Relaxed structures from a DFT study of these cases:
- Re (P63/mmc)
- pseudomorphic Re on Pd(110)

They can include metastable forms and reference structures, such as a clean host or a free molecule. Learned potentials proposed many of the starting structures, and made any amorphous part.

Whole layers (Pd11Re, net moment 4.6 μB), relaxed in r2SCAN+rVV10 with the first 3 atoms held:
12
Lattice="2.7509 0 0 0 3.8904 0 0 0 35.8" pbc="T T F"
Pd 0 0 2
Pd 1.375 1.945 3.376
Pd 0 0 4.751
Pd 1.375 1.945 6.139
Pd 0 0 7.508
Pd 1.375 1.945 8.888
Pd 0 0 10.271
Pd 1.375 1.945 11.658
Pd 0 0 13.024
Pd 1.375 1.945 14.427
Pd 0 0 15.928
Re 1.375 1.945 16.959

Whole layers (Pd11Re), relaxed in PBEsol with the first 3 atoms held:
12
Lattice="2.7403 0 0 0 3.8754 0 0 0 35.6618" pbc="T T F"
Pd 0 0 1.992
Pd 1.37 1.938 3.362
Pd 0 0 4.733
Pd 1.37 1.938 6.112
Pd 0 0 7.476
Pd 1.37 1.938 8.852
Pd 0 0 10.223
Pd 1.37 1.938 11.602
Pd 0 0 12.963
Pd 1.37 1.938 14.357
Pd 0 0 15.849
Re 1.37 1.938 16.879

Whole layers (Pd11Re), relaxed in rev-vdW-DF2 with the first 3 atoms held:
12
Lattice="2.769 0 0 0 3.916 0 0 0 36.0356" pbc="T T F"
Pd 0 0 2.013
Pd 1.385 1.958 3.398
Pd 0 0 4.782
Pd 1.385 1.958 6.176
Pd 0 0 7.555
Pd 1.385 1.958 8.944
Pd 0 0 10.33
Pd 1.385 1.958 11.725
Pd 0 0 13.099
Pd 1.385 1.958 14.507
Pd 0 0 16.016
Re 1.385 1.958 17.046

Whole layers (Pd11Re, net moment 3.2 μB), relaxed in RPBE with the first 3 atoms held:
12
Lattice="2.8144 0 0 0 3.9801 0 0 0 36.6255" pbc="T T F"
Pd 0 0 2.046
Pd 1.407 1.99 3.453
Pd 0 0 4.86
Pd 1.407 1.99 6.279
Pd 0 0 7.679
Pd 1.407 1.99 9.09
Pd 0 0 10.503
Pd 1.407 1.99 11.922
Pd 0 0 13.315
Pd 1.407 1.99 14.754
Pd 0 0 16.301
Re 1.407 1.99 17.3

Whole layers (Pd11Re2, net moment 3.6 μB), relaxed in r2SCAN+rVV10 with the first 3 atoms held:
13
Lattice="2.7509 0 0 0 3.8904 0 0 0 35.8" pbc="T T F"
Pd 0 0 2
Pd 1.375 1.945 3.376
Pd 0 0 4.751
Pd 1.376 1.945 6.14
Pd 0.001 0 7.505
Pd 1.376 1.945 8.889
Pd 0.001 0 10.269
Pd 1.377 1.945 11.651
Pd 0.001 0 13.033
Pd 1.377 1.945 14.426
Pd 0.001 0 15.774
Re 1.377 1.945 17.229
Re 0.002 0 18.348

Whole layers (Pd11Re2, net moment 3.6 μB), relaxed in r2SCAN+rVV10 with the first 3 atoms held:
13
Lattice="2.7509 0 0 0 3.8904 0 0 0 35.8" pbc="T T F"
Pd 0 0 2
Pd 1.375 1.945 3.376
Pd 0 0 4.751
Pd 1.375 1.945 6.142
Pd 2.748 3.89 7.507
Pd 1.37 1.944 8.889
Pd 2.744 3.889 10.273
Pd 1.37 1.943 11.65
Pd 2.742 3.888 13.033
Pd 1.351 1.943 14.427
Pd 2.733 3.888 15.788
Re 1.275 1.943 17.216
Re 0.338 3.888 18.391

Whole layers (Pd11Re2), relaxed in PBEsol with the first 3 atoms held:
13
Lattice="2.7403 0 0 0 3.8754 0 0 0 35.6618" pbc="T T F"
Pd 0 0 1.992
Pd 1.37 1.938 3.362
Pd 0 0 4.733
Pd 1.371 1.938 6.112
Pd 0.002 0 7.476
Pd 1.372 1.938 8.849
Pd 0.003 0 10.226
Pd 1.375 1.938 11.596
Pd 0.001 0 12.972
Pd 1.358 1.938 14.355
Pd 2.731 0 15.714
Re 1.278 1.938 17.134
Re 0.297 0 18.309

Whole layers (Pd11Re2), relaxed in rev-vdW-DF2 with the first 3 atoms held:
13
Lattice="2.769 0 0 0 3.916 0 0 0 36.0356" pbc="T T F"
Pd 0 0 2.013
Pd 1.385 1.958 3.398
Pd 0 0 4.782
Pd 1.385 1.958 6.177
Pd 0.001 0 7.554
Pd 1.385 1.958 8.942
Pd 0.001 0 10.333
Pd 1.387 1.958 11.717
Pd 2.767 0 13.107
Pd 1.369 1.958 14.507
Pd 2.757 0 15.874
Re 1.284 1.958 17.31
Re 0.328 3.916 18.487

Whole layers (Pd11Re2, net moment 2.3 μB), relaxed in RPBE with the first 3 atoms held:
13
Lattice="2.8144 0 0 0 3.9801 0 0 0 36.6255" pbc="T T F"
Pd 0 0 2.046
Pd 1.407 1.99 3.453
Pd 0 0 4.86
Pd 1.411 1.99 6.28
Pd 0.007 0 7.677
Pd 1.417 1.99 9.089
Pd 0.013 0 10.503
Pd 1.425 1.991 11.912
Pd 0.017 0.001 13.326
Pd 1.412 1.991 14.751
Pd 0.011 0.001 16.132
Re 1.321 1.991 17.596
Re 0.362 0.001 18.743

Whole layers (Pd11Re2, net moment 3.6 μB), relaxed in r2SCAN+rVV10 with the first 3 atoms held:
13
Lattice="2.7509 0 0 0 3.8904 0 0 0 35.8" pbc="T T F"
Pd 0 0 2
Pd 1.375 1.945 3.376
Pd 0 0 4.751
Pd 1.375 1.945 6.142
Pd 0 0 7.507
Pd 1.377 1.945 8.89
Pd 0.002 0 10.273
Pd 1.376 1.945 11.65
Pd 0.004 0 13.033
Pd 1.395 1.945 14.427
Pd 0.013 0 15.788
Re 1.47 1.945 17.216
Re 2.407 0 18.391

Whole layers (Pd11Re2, net moment 3.9 μB), relaxed in r2SCAN+rVV10 with the first 3 atoms held:
13
Lattice="2.7509 0 0 0 3.8904 0 0 0 35.8" pbc="T T F"
Pd 0 0 2
Pd 1.375 1.945 3.376
Pd 0 0 4.751
Pd 1.375 1.945 6.142
Pd 0 0 7.507
Pd 1.375 1.945 8.888
Pd 0 0 10.271
Pd 1.375 1.945 11.644
Pd 0 0 13.027
Pd 1.375 1.945 14.429
Pd 0 0 15.835
Re 1.375 1.945 17.129
Re 1.375 0 18.548

Whole layers (Pd11Re2, net moment 4.5 μB), relaxed in r2SCAN+rVV10 with the first 3 atoms held:
13
Lattice="2.7509 0 0 0 3.8904 0 0 0 35.8" pbc="T T F"
Pd 0 0 2
Pd 1.375 1.945 3.376
Pd 0 0 4.751
Pd 1.375 1.945 6.141
Pd 0 0 7.505
Pd 1.375 1.945 8.89
Pd 0 0 10.263
Pd 1.375 1.945 11.649
Pd 0 0 13.007
Pd 1.375 1.945 14.45
Pd 0 0 15.708
Re 0 1.945 17.347
Re 1.375 0 18.329

Whole layers (Pd11Re2, net moment 3.9 μB), relaxed in r2SCAN+rVV10 with the first 3 atoms held:
13
Lattice="2.7509 0 0 0 3.8904 0 0 0 35.8" pbc="T T F"
Pd 0 0 2
Pd 1.375 1.945 3.376
Pd 0 0 4.751
Pd 1.375 1.945 6.141
Pd 0 0 7.506
Pd 1.375 1.945 8.889
Pd 0 0 10.264
Pd 1.375 1.945 11.644
Pd 0 0 13.005
Pd 1.375 1.945 14.443
Pd 0 0 15.708
Re 0 1.945 17.376
Re 0 0 18.766

Whole layers (Pd11Re3, net moment 3.5 μB), relaxed in r2SCAN+rVV10 with the first 3 atoms held:
14
Lattice="2.7509 0 0 0 3.8904 0 0 0 35.8" pbc="T T F"
Pd 0 0 2
Pd 1.375 1.945 3.376
Pd 0 0 4.751
Pd 1.376 1.945 6.141
Pd 0 0 7.505
Pd 1.375 1.945 8.888
Pd 0 0 10.269
Pd 1.376 1.946 11.646
Pd 0.002 0.001 13.034
Pd 1.382 1.946 14.428
Pd 0.011 0.001 15.802
Re 1.364 1.947 17.205
Re 0.075 0.001 18.548
Re 1.378 1.946 19.659

Whole layers (Pd11Re3), relaxed in PBEsol with the first 3 atoms held:
14
Lattice="2.7403 0 0 0 3.8754 0 0 0 35.6618" pbc="T T F"
Pd 0 0 1.992
Pd 1.37 1.938 3.362
Pd 0 0 4.733
Pd 1.369 1.938 6.112
Pd 2.737 0 7.474
Pd 1.366 1.938 8.847
Pd 2.734 0 10.223
Pd 1.363 1.938 11.592
Pd 2.732 0 12.973
Pd 1.361 1.938 14.358
Pd 2.731 0 15.731
Re 1.359 1.938 17.122
Re 2.736 0 18.478
Re 1.36 1.938 19.592

Whole layers (Pd11Re3), relaxed in rev-vdW-DF2 with the first 3 atoms held:
14
Lattice="2.769 0 0 0 3.916 0 0 0 36.0356" pbc="T T F"
Pd 0 0 2.013
Pd 1.385 1.958 3.398
Pd 0 0 4.782
Pd 1.385 1.958 6.177
Pd 0 0 7.553
Pd 1.385 1.958 8.94
Pd 0 0 10.331
Pd 1.385 1.958 11.715
Pd 0.001 0 13.109
Pd 1.388 1.958 14.511
Pd 0.005 0 15.892
Re 1.378 1.958 17.296
Re 0.036 0 18.655
Re 1.384 1.958 19.767

Whole layers (Pd11Re3, net moment 2.2 μB), relaxed in RPBE with the first 3 atoms held:
14
Lattice="2.8144 0 0 0 3.9801 0 0 0 36.6255" pbc="T T F"
Pd 0 0 2.046
Pd 1.407 1.99 3.453
Pd 0 0 4.86
Pd 1.406 1.99 6.28
Pd 2.812 0 7.675
Pd 1.403 1.99 9.087
Pd 2.809 0 10.501
Pd 1.401 1.99 11.908
Pd 2.808 0 13.328
Pd 1.406 1.99 14.755
Pd 0.005 0 16.155
Re 1.383 1.99 17.574
Re 0.077 0 18.932
Re 1.4 1.99 20.025

Whole layers (Pd11Re3, net moment 3.5 μB), relaxed in r2SCAN+rVV10 with the first 3 atoms held:
14
Lattice="2.7509 0 0 0 3.8904 0 0 0 35.8" pbc="T T F"
Pd 0 0 2
Pd 1.375 1.945 3.376
Pd 0 0 4.751
Pd 1.377 1.945 6.141
Pd 0.002 0 7.505
Pd 1.379 1.945 8.888
Pd 0.005 0 10.27
Pd 1.381 1.945 11.646
Pd 0.006 0 13.035
Pd 1.382 1.945 14.429
Pd 0.006 0 15.803
Re 1.381 1.945 17.205
Re 0.004 0 18.547
Re 1.379 1.945 19.657

Whole layers (Pd11Re3, net moment 3.6 μB), relaxed in r2SCAN+rVV10 with the first 3 atoms held:
14
Lattice="2.7509 0 0 0 3.8904 0 0 0 35.8" pbc="T T F"
Pd 0 0 2
Pd 1.375 1.945 3.376
Pd 0 0 4.751
Pd 1.375 1.945 6.141
Pd 0 0 7.505
Pd 1.376 1.945 8.888
Pd 0.001 0 10.27
Pd 1.376 1.945 11.647
Pd 0 0 13.035
Pd 1.372 1.945 14.429
Pd 2.743 0 15.803
Re 1.389 1.945 17.206
Re 2.677 0 18.549
Re 1.375 1.945 19.661

Whole layers (Pd11Re3, net moment 3.6 μB), relaxed in r2SCAN+rVV10 with the first 3 atoms held:
14
Lattice="2.7509 0 0 0 3.8904 0 0 0 35.8" pbc="T T F"
Pd 0 0 2
Pd 1.375 1.945 3.376
Pd 0 0 4.751
Pd 1.375 1.945 6.141
Pd 0 0 7.507
Pd 1.375 1.945 8.887
Pd 0 0 10.275
Pd 1.375 1.945 11.647
Pd 0 0 13.039
Pd 1.375 1.945 14.446
Pd 0 0 15.881
Re 1.375 1.945 17.066
Re 1.375 0 18.674
Re 1.375 1.945 20.007

Whole layers (Pd11Re3, net moment 3.6 μB), relaxed in r2SCAN+rVV10 with the first 3 atoms held:
14
Lattice="2.7509 0 0 0 3.8904 0 0 0 35.8" pbc="T T F"
Pd 0 0 2
Pd 1.375 1.945 3.376
Pd 0 0 4.751
Pd 1.375 1.945 6.141
Pd 2.75 0 7.505
Pd 1.374 1.945 8.888
Pd 2.749 0 10.27
Pd 1.373 1.945 11.646
Pd 2.748 0 13.034
Pd 1.376 1.945 14.428
Pd 0.005 0 15.802
Re 1.358 1.945 17.205
Re 0.07 0 18.548
Re 1.373 1.945 19.66

Whole layers (Pd11Re3, net moment 3.7 μB), relaxed in r2SCAN+rVV10 with the first 3 atoms held:
14
Lattice="2.7509 0 0 0 3.8904 0 0 0 35.8" pbc="T T F"
Pd 0 0 2
Pd 1.375 1.945 3.376
Pd 0 0 4.751
Pd 1.375 1.945 6.14
Pd 0 0 7.505
Pd 1.375 1.945 8.891
Pd 0 0 10.261
Pd 1.375 1.945 11.653
Pd 0 0 13.01
Pd 1.375 1.945 14.459
Pd 0 0 15.726
Re 0 1.945 17.374
Re 1.375 0 18.316
Re 1.375 1.945 19.787

Whole layers (Pd11Re3, net moment 3.5 μB), relaxed in r2SCAN+rVV10 with the first 3 atoms held:
14
Lattice="2.7509 0 0 0 3.8904 0 0 0 35.8" pbc="T T F"
Pd 0 0 2
Pd 1.375 1.945 3.376
Pd 0 0 4.751
Pd 1.375 1.945 6.141
Pd 0 0 7.505
Pd 1.375 1.945 8.89
Pd 0 0 10.265
Pd 1.375 1.945 11.65
Pd 0 0 13.008
Pd 1.375 1.945 14.459
Pd 0 0 15.692
Re 0 1.945 17.29
Re 0 0 18.86
Re 1.375 1.945 19.73

Whole layers (Pd11Re3, net moment 3.6 μB), relaxed in r2SCAN+rVV10 with the first 3 atoms held:
14
Lattice="2.7509 0 0 0 3.8904 0 0 0 35.8" pbc="T T F"
Pd 0 0 2
Pd 1.375 1.945 3.376
Pd 0 0 4.751
Pd 1.375 1.945 6.141
Pd 0 0 7.505
Pd 1.375 1.945 8.891
Pd 0 0 10.263
Pd 1.375 1.945 11.651
Pd 0 0 13.008
Pd 1.375 1.945 14.459
Pd 0 0 15.719
Re 0 1.945 17.267
Re 0 0 18.837
Re 0 1.945 20.152

Whole layers (Pd11Re, net moment 3.3 μB), relaxed in r2SCAN+rVV10 with the first 3 atoms held:
12
Lattice="2.7509 0 0 0 3.8904 0 0 0 35.8" pbc="T T F"
Pd 0 0 2
Pd 1.375 1.945 3.376
Pd 0 0 4.751
Pd 1.375 1.945 6.142
Pd 0 0 7.506
Pd 1.375 1.945 8.895
Pd 0 0 10.276
Pd 1.375 1.945 11.64
Pd 0 0 13.064
Pd 1.375 1.945 14.414
Re 0 0 15.7
Pd 1.375 1.945 17.037

Whole layers (Pd11Re), relaxed in PBEsol with the first 3 atoms held:
12
Lattice="2.7403 0 0 0 3.8754 0 0 0 35.6618" pbc="T T F"
Pd 0 0 1.992
Pd 1.37 1.938 3.362
Pd 0 0 4.733
Pd 1.37 1.938 6.113
Pd 0 0 7.476
Pd 1.37 1.938 8.854
Pd 0 0 10.23
Pd 1.37 1.938 11.585
Pd 0 0 12.998
Pd 1.37 1.938 14.344
Re 0 0 15.633
Pd 1.37 1.938 16.957

Whole layers (Pd11Re), relaxed in rev-vdW-DF2 with the first 3 atoms held:
12
Lattice="2.769 0 0 0 3.916 0 0 0 36.0356" pbc="T T F"
Pd 0 0 2.013
Pd 1.385 1.958 3.398
Pd 0 0 4.782
Pd 1.385 1.958 6.179
Pd 0 0 7.556
Pd 1.385 1.958 8.949
Pd 0 0 10.34
Pd 1.385 1.958 11.709
Pd 0 0 13.138
Pd 1.385 1.958 14.497
Re 0 0 15.787
Pd 1.385 1.958 17.134

Whole layers (Pd11Re, net moment 2.1 μB), relaxed in RPBE with the first 3 atoms held:
12
Lattice="2.8144 0 0 0 3.9801 0 0 0 36.6255" pbc="T T F"
Pd 0 0 2.046
Pd 1.407 1.99 3.453
Pd 0 0 4.86
Pd 1.407 1.99 6.282
Pd 0 0 7.68
Pd 1.407 1.99 9.097
Pd 0 0 10.513
Pd 1.407 1.99 11.904
Pd 0 0 13.364
Pd 1.407 1.99 14.74
Re 0 0 16.021
Pd 1.407 1.99 17.391
